Relaxed surfaces of Zr2TiN (Immm)

Miller indices refer to the conventional cell with roughly a = 3.3 Å, b = 4.1 Å, c = 9.9 Å. A slab's termination, or an adsorbate's site, needn't be the most stable one. Unless it was free, the lattice is the bulk crystal's, which may come from another functional.

A (001) slab (3 N, 3 Ti and 6 Zr atoms), relaxed in PBEsol:
12
Lattice="3.2836 0 0 0 4.0637 0 0 0 27.8819" pbc="T T F"
Zr 0 0 7.574
N 1.642 0 8.98
Ti 1.642 2.032 9.062
Zr 0 0 10.527
Zr 1.642 2.032 12.428
Ti 0 0 13.941
N 0 2.032 13.941
Zr 1.642 2.032 15.454
Zr 0 0 17.355
Ti 1.642 2.032 18.82
N 1.642 0 18.902
Zr 0 0 20.308

A (103) slab (7 N, 7 Ti and 14 Zr atoms), relaxed in PBEsol:
28
Lattice="4.0637 0 0 -2.0319 6.97 0 0 0 29.1304" pbc="T T F"
N 0 2.262 7.498
Zr 0 4.42 7.642
Zr 0 0.08 7.772
Ti 2.032 2.279 7.789
Ti 2.032 0.014 9.897
Zr 0 2.251 9.875
Zr 2.032 4.723 9.961
N 2.032 6.968 9.953
Zr 2.032 6.874 12.138
Ti 0 4.644 12.237
N 2.032 4.656 12.232
Zr 2.032 2.422 12.332
Zr 2.032 4.559 14.469
Ti 0 2.338 14.565
N 2.032 2.338 14.565
Zr 2.032 0.118 14.662
Zr 2.032 2.254 16.798
Ti 0 0.033 16.894
N 2.032 0.021 16.899
Zr 0 4.772 16.992
N 0 4.679 19.177
Ti 2.032 4.662 19.234
Zr 0 6.924 19.17
Zr 0 2.425 19.255
Ti 2.032 2.397 21.341
Zr 0 4.597 21.358
Zr 0 0.257 21.488
N 0 2.415 21.632

A (105) slab (7 N, 7 Ti and 14 Zr atoms), relaxed in PBEsol:
28
Lattice="4.0637 0 0 -2.0319 9.5765 0 0 0 26.0423" pbc="T T F"
Zr 0 1.844 7.602
N 0 3.925 7.889
Ti 2.032 3.894 8.203
Zr 0 5.985 8.513
Zr 2.032 8.446 9.243
N 0 1.079 9.604
Ti 2.032 1.124 9.667
Zr 0 3.296 10.176
Zr 2.032 5.702 10.835
Ti 0 7.893 11.332
N 2.032 7.885 11.348
Zr 0 0.504 11.771
Zr 2.032 2.892 12.575
Ti 0 5.08 13.021
N 2.032 5.08 13.021
Zr 2.032 7.267 13.467
Zr 2.032 0.079 14.272
Ti 0 2.267 14.71
N 2.032 2.274 14.695
Zr 2.032 4.457 15.208
Zr 0 6.863 15.866
Ti 2.032 9.035 16.376
N 0 9.08 16.438
Zr 2.032 1.713 16.8
Zr 0 4.174 17.53
Ti 2.032 6.265 17.84
N 0 6.234 18.154
Zr 0 8.316 18.44

A (011) slab (8 N, 8 Ti and 16 Zr atoms), relaxed in PBEsol:
32
Lattice="3.2836 0 0 0 10.6678 0 0 0 30.0294" pbc="T T F"
Ti 0 10.473 7.761
Zr 1.642 2.08 8.751
Zr 0 7.583 8.92
N 1.642 6.159 9.226
N 0 0.771 9.438
Zr 0 4.793 9.87
Zr 1.642 10.049 10.078
Ti 0 1.607 11.258
Ti 1.642 6.846 11.262
Zr 1.642 3.748 12.505
Zr 0 9.043 12.608
N 0 2.354 13.138
N 1.642 7.634 13.137
Zr 1.642 0.955 13.71
Zr 0 6.236 13.714
Ti 0 3.143 14.996
Ti 1.642 8.383 15.033
Zr 1.642 5.29 16.315
Zr 0 10.571 16.319
N 0 3.892 16.892
N 1.642 9.172 16.892
Zr 1.642 2.483 17.421
Zr 0 7.778 17.525
Ti 0 4.68 18.768
Ti 1.642 9.919 18.771
Zr 0 1.477 19.952
Zr 1.642 6.733 20.159
N 1.642 0.087 20.591
N 0 5.367 20.803
Zr 1.642 3.943 21.109
Zr 0 9.446 21.278
Ti 1.642 1.053 22.268
